Relaxed surfaces of Ge2Se3S (I41/acd)

Miller indices refer to the conventional cell with roughly a = 11.4 Å, c = 19.5 Å. A slab's termination, or an adsorbate's site, needn't be the most stable one. Unless it was free, the lattice is the bulk crystal's, which may come from another functional.

A (112) slab (48 Ge, 24 S and 72 Se atoms), relaxed in r2SCAN+rVV10 with the first 68 atoms held:
144
Lattice="12.6415 0 0 0 16.3433 0 0 0 32.5628" pbc="T T F"
Ge 1.754 2.331 12.795
Ge 8.075 14.013 12.795
S 6.28 2.417 13.143
S 12.601 13.927 13.143
Se 12.072 2.043 13.185
Se 5.751 6.129 13.185
Se 12.072 10.215 13.185
Se 5.751 14.3 13.185
Se 3.002 0.365 13.252
Se 9.352 4.451 13.277
Se 3.032 11.892 13.277
Se 9.323 15.978 13.252
Se 2.657 4.3 13.719
S 12.118 6.502 13.713
Se 2.627 7.957 13.694
Se 8.948 8.386 13.694
S 5.797 9.841 13.713
Se 8.978 12.043 13.719
Ge 7.098 4.33 13.948
Ge 0.777 12.014 13.948
Ge 10.008 6.416 14.433
Ge 6.726 7.928 14.387
Ge 0.405 8.416 14.387
Ge 3.687 9.927 14.433
Ge 12.07 1.755 15.541
Ge 5.749 14.588 15.541
Ge 2.71 0.244 15.586
Ge 9.031 16.099 15.586
Ge 2.338 3.842 16.025
Ge 8.659 12.501 16.025
Se 6.809 0.214 16.28
S 9.96 1.669 16.261
Se 6.779 3.872 16.254
Se 0.458 12.472 16.254
S 3.639 14.674 16.261
Se 0.488 16.129 16.28
Se 0.084 3.721 16.697
Se 6.434 7.806 16.722
Se 0.113 8.537 16.722
Se 6.404 12.623 16.697
Se 3.685 2.043 16.789
S 3.156 5.755 16.831
Se 10.005 6.129 16.789
Se 3.685 10.215 16.789
S 9.477 10.588 16.831
Se 10.005 14.3 16.789
Ge 7.682 5.841 17.178
Ge 1.361 10.502 17.178
Ge 2.792 5.841 19.03
Ge 9.113 10.502 19.03
Se 6.79 2.043 19.42
S 7.319 5.755 19.378
Se 0.469 6.129 19.42
Se 6.79 10.215 19.42
S 0.998 10.588 19.378
Se 0.469 14.3 19.42
Se 10.391 3.721 19.512
Se 4.04 7.806 19.487
Se 10.361 8.537 19.487
Se 4.07 12.623 19.512
Se 3.666 0.214 19.929
S 0.515 1.669 19.948
S 6.836 14.674 19.948
Se 9.987 16.129 19.929
Se 3.695 3.872 19.954
Se 10.016 12.472 19.954
Ge 8.136 3.842 20.183
Ge 1.815 12.501 20.183
Se 11.666 6.738 6.803
Se 5.345 9.605 6.803
Se 4.333 2.399 7.049
Se 8.102 3.777 6.95
Se 1.781 12.566 6.95
Se 10.654 13.945 7.049
Se 1.332 6.639 7.193
Se 7.653 9.705 7.193
Se 1.067 0.014 7.284
S 10.719 1.433 7.345
S 4.398 14.91 7.345
Se 7.388 16.33 7.284
Se 2.374 4.26 7.527
Se 8.694 12.083 7.527
Ge 5.813 4.448 7.576
Ge 12.133 11.895 7.576
Ge 8.644 1.824 8.069
Ge 2.323 14.519 8.069
Ge 5.242 0.456 8.165
Ge 11.563 15.887 8.165
Ge 11.083 6.555 9.117
Ge 4.762 9.788 9.117
S 8.858 6.525 9.362
S 2.537 9.818 9.362
Ge 1.583 7.804 9.45
Ge 7.904 8.539 9.45
Ge 1.466 4.338 9.749
Ge 7.787 12.005 9.749
Se 11.728 4.43 9.951
Se 5.407 11.914 9.951
Se 5.678 4.388 10.055
Se 5.74 7.881 10.099
Se 12.06 8.462 10.099
Se 11.999 11.955 10.055
Se 8.801 1.985 10.431
Se 2.48 14.358 10.431
Se 5.193 0.458 10.507
Se 11.514 15.885 10.507
S 2.051 2.373 10.576
S 8.372 13.971 10.576
Se 2.565 6.179 10.812
Se 8.886 10.165 10.812
Ge 6.516 2.414 10.909
Ge 0.195 13.93 10.909
Ge 7.753 0.239 20.548
Ge 1.432 16.104 20.548
Ge 11.041 1.769 20.695
Ge 4.72 14.575 20.695
Ge 0.539 6.396 21.783
Ge 3.803 7.948 21.826
Ge 10.124 8.396 21.826
Ge 6.86 9.947 21.783
Ge 3.568 4.34 22.299
Ge 9.889 12.004 22.299
Se 7.75 4.26 22.445
Se 1.43 12.083 22.445
S 11.056 6.47 22.476
Se 7.897 7.943 22.489
Se 1.576 8.4 22.489
S 4.735 9.873 22.476
Se 7.593 0.263 22.926
Se 1.272 16.08 22.926
Se 1.28 4.487 22.959
Se 4.832 6.202 23.037
Se 11.153 10.141 23.037
Se 7.601 11.856 22.959
Se 11.017 2.088 23.079
Se 4.697 14.255 23.079
Ge 8.673 2.345 23.426
S 4.122 2.506 23.421
S 10.443 13.837 23.421
Ge 2.352 13.999 23.426
Ge 5.794 1.42 24.617
Ge 12.115 14.923 24.617
S 7.774 2.556 25.403
S 1.454 13.787 25.403
